Relaxed structures from a DFT study of the aqueous half-reaction [MoOF(OH)3]⁻ + H2O + e⁻ ⇌ [MoF(OH)5]²⁻

They can include metastable forms and fragments. Learned potentials proposed many of the starting structures.

A dissolved species (1 F, 5 H, 1 Mo and 5 O atoms, charge -2, triplet), relaxed in B3LYP-D4 in a continuum of water:
12
pbc="F F F"
Mo -0.231 -0.089 -0.234
F -1.854 -0.799 -1.288
O -1.001 -0.787 1.501
O 1.407 0.634 0.789
O 0.562 0.62 -1.951
O 0.667 -1.875 -0.55
O -1.242 1.647 0.021
H -1.861 -1.222 1.399
H 1.348 0.465 1.74
H 1.422 1.052 -1.842
H 1.538 -1.947 -0.13
H -0.756 2.3 0.546

A dissolved species (1 F, 5 H, 1 Mo and 5 O atoms, charge -2, triplet), relaxed in B3LYP-D4 in a continuum of water:
12
pbc="F F F"
Mo -0.094 0.195 0.037
F -0.73 2.051 -0.531
O 0.523 1.077 1.734
O -0.947 -0.462 -1.661
O -1.884 -0.206 1.031
O 0.634 -1.582 0.525
O 1.704 0.617 -0.931
H 1.389 1.506 1.654
H -0.386 -0.352 -2.445
H -2.547 -0.599 0.445
H 0.008 -2.124 1.032
H 2.33 -0.121 -0.887

A dissolved species (1 F, 5 H, 1 Mo and 5 O atoms, charge -2, triplet), relaxed in B3LYP-D4 in a continuum of water:
12
pbc="F F F"
Mo -0.03 0.158 -0.167
F -0.789 1.906 -0.904
O 0.345 1.196 1.514
O -0.609 -0.661 -1.909
O -1.88 -0.387 0.631
O 0.806 -1.507 0.509
O 1.806 0.691 -1
H 1.163 1.715 1.475
H -1.498 -1.049 -1.874
H -2.008 -0.04 1.525
H 0.19 -2.068 1.007
H 2.503 0.047 -0.808

A dissolved species (1 F, 5 H, 1 Mo and 5 O atoms, charge -2, triplet), relaxed in B3LYP-D4 in a continuum of water:
12
pbc="F F F"
Mo 0.032 0.122 0.166
F 0.422 1.821 1.267
O -0.019 -1.005 1.842
O 0.062 1.166 -1.564
O 2.034 -0.153 0.03
O -0.359 -1.6 -0.899
O -1.941 0.53 0.372
H 0.139 -0.504 2.656
H 0.243 2.111 -1.45
H 2.279 -0.934 -0.489
H -0.38 -1.442 -1.854
H -2.513 -0.111 -0.076

A dissolved species (1 F, 3 H, 1 Mo and 4 O atoms, charge -2, triplet), relaxed in B3LYP-D4 in a continuum of water:
9
pbc="F F F"
Mo -0.159 -0.375 -0.265
F -1.295 -2.074 -0.712
O 0.679 -1.427 1.194
O 0.862 1.325 0.392
O -1.867 0.634 -0.196
O 0.7 -0.387 -1.859
H 1.327 -0.908 1.699
H -1.732 1.57 0.027
H 1.484 1.642 -0.281

A dissolved species (1 F, 5 H, 1 Mo and 5 O atoms, charge -2, triplet), relaxed in B3LYP-D4 in a continuum of water:
12
pbc="F F F"
Mo 0.1 0.006 -0.028
F 1.333 -1.618 0.117
O -1.187 1.497 -0.228
O -1.329 -1.207 -0.939
O -0.527 -0.495 1.815
O 1.506 1.276 0.847
O 1.032 0.37 -1.77
H -1.006 -2.114 -1.048
H 1.422 1.308 1.811
H -1.192 -1.2 1.817
H 0.697 -0.164 -2.507
H -0.85 2.341 0.113

A dissolved species (1 F, 5 H, 1 Mo and 5 O atoms, charge -2, triplet), relaxed in B3LYP-D4 in a continuum of water:
12
pbc="F F F"
Mo 0.134 0.007 0.192
F 1.07 -0.823 1.811
O 0.781 -1.6 -0.825
O -1.637 -1.016 0.605
O 1.895 1.055 -0.191
O -0.479 1.44 1.462
O -0.673 0.866 -1.401
H 1.703 -1.529 -1.119
H -1.683 -1.871 0.153
H 1.83 1.612 -0.98
H -1.35 1.263 1.85
H -1.592 0.596 -1.556

A dissolved species (1 F, 3 H, 1 Mo and 4 O atoms, charge -2, singlet), relaxed in B3LYP-D4 in a continuum of water:
9
pbc="F F F"
Mo 0.218 0.476 0.003
F 2.232 -0.037 0.002
O 0.253 -0.697 1.663
O 0.325 -0.04 -1.963
O -1.696 -0.219 -0.22
O 0.12 2.175 0.298
H 1.179 -0.87 1.9
H -0.558 -0.261 -2.302
H -2.073 -0.526 0.619

A dissolved species (1 F, 3 H, 1 Mo and 4 O atoms, charge -2, singlet), relaxed in B3LYP-D4 in a continuum of water:
9
pbc="F F F"
Mo 0.033 -0.415 0.2
F -0.652 -0.887 -1.697
O 1.481 0.568 -0.841
O 0.305 1.124 1.528
O 0.556 -1.861 0.985
O -1.94 0.025 0.464
H 1.494 0.256 -1.76
H 1.167 1.549 1.393
H -2.444 -0.36 -0.271

A dissolved species (1 F, 3 H, 1 Mo and 4 O atoms, charge -2, singlet), relaxed in B3LYP-D4 in a continuum of water:
9
pbc="F F F"
Mo -0.332 0.097 0.523
F -2.152 -0.902 0.729
O 0.357 -1.803 0.304
O -0.044 0.819 2.064
O 1.214 0.657 -0.697
O -1.419 1.218 -0.78
H 1.961 0.036 -0.699
H 1.248 -1.851 -0.081
H -0.834 1.729 -1.363

A dissolved species with 12 outer waters (1 F, 29 H, 1 Mo and 17 O atoms, charge -2, triplet), relaxed in B3LYP-D4 in a continuum of water:
48
pbc="F F F"
Mo -0.092 0.199 -0.114
F -1.22 1.854 -0.543
O 0.123 1.051 1.716
O -0.525 -0.428 -1.942
O -1.784 -0.765 0.687
O 1.086 -1.317 0.309
O 1.591 1.225 -0.828
H 0.772 1.776 1.75
H -1.185 -1.139 -2.089
H -2.189 -0.193 1.366
H 0.678 -2.061 0.787
H 2.352 0.626 -0.941
O -0.305 4.303 0.089
H -0.688 3.432 -0.161
H 0.59 4.064 0.411
O -0.757 -2.794 2.012
H -1.261 -2.074 1.52
H -1.394 -3.499 2.197
O -1.918 -0.092 5.102
H -1.092 -0.408 4.65
H -2.488 -0.874 5.153
O -3.786 -2.081 -0.377
H -3.936 -2.843 0.202
H -3.03 -1.567 0.052
O 1.477 2.683 -3.025
H 1.538 2.165 -2.164
H 2.358 3.064 -3.154
O 2.096 3.102 0.939
H 3.03 3.353 0.979
H 2.022 2.391 0.229
O -2.391 1.386 2.718
H -1.453 1.386 2.401
H -2.346 0.913 3.576
O 2.943 -1.473 -3.673
H 2.207 -0.839 -3.89
H 3.689 -1.19 -4.223
O -2.304 -2.539 -2.601
H -2.896 -2.482 -1.808
H -1.804 -3.36 -2.481
O 0.304 -0.82 3.695
H 0.291 -0.114 2.996
H -0.022 -1.615 3.22
O 3.484 -1.075 -0.953
H 2.652 -1.314 -0.479
H 3.299 -1.248 -1.904
O 0.849 0.19 -4.139
H 1.134 1.106 -3.922
H 0.298 -0.063 -3.344

A dissolved species with 12 outer waters (1 F, 29 H, 1 Mo and 17 O atoms, charge -2, triplet), relaxed in B3LYP-D4 in a continuum of water:
48
pbc="F F F"
Mo -0.105 0.179 0.014
F -0.909 1.909 -0.665
O 0.783 1.198 1.573
O -0.993 -0.847 -1.598
O -1.806 -0.114 1.016
O 0.731 -1.5 0.678
O 1.542 0.588 -1.106
H 1.058 2.101 1.325
H -1.958 -0.722 -1.576
H -1.908 0.266 1.918
H 0.456 -2.285 0.165
H 2.302 0.762 -0.528
O 1.702 3.093 -2.201
H 0.855 3.163 -2.689
H 1.669 2.161 -1.868
O 2.409 -0.303 -3.479
H 2.976 0.402 -3.824
H 2.13 0.014 -2.575
O -3.855 -0.365 -0.699
H -4.228 -1.247 -0.555
H -3.173 -0.26 0.017
O -2.198 -2.769 1.651
H -1.456 -2.867 2.28
H -2.124 -1.82 1.384
O -0.877 -3.424 -0.82
H -0.952 -2.509 -1.211
H -1.391 -3.351 0.012
O 3.451 -1.459 0.835
H 2.463 -1.466 0.771
H 3.748 -1.267 -0.066
O -0.339 -0.004 -4.052
H -0.604 -0.347 -3.149
H 0.638 -0.089 -4.039
O 1.524 3.854 0.498
H 2.404 4.179 0.74
H 1.584 3.667 -0.47
O -2.171 0.871 3.631
H -2.717 0.233 4.113
H -1.237 0.67 3.904
O 0.458 0.329 4.032
H 0.452 -0.64 3.882
H 0.645 0.708 3.119
O -0.907 2.61 -3.255
H -0.702 1.73 -3.654
H -1.018 2.392 -2.301
O 0.245 -2.354 3.165
H 0.901 -3.025 3.404
H 0.501 -2.045 2.252
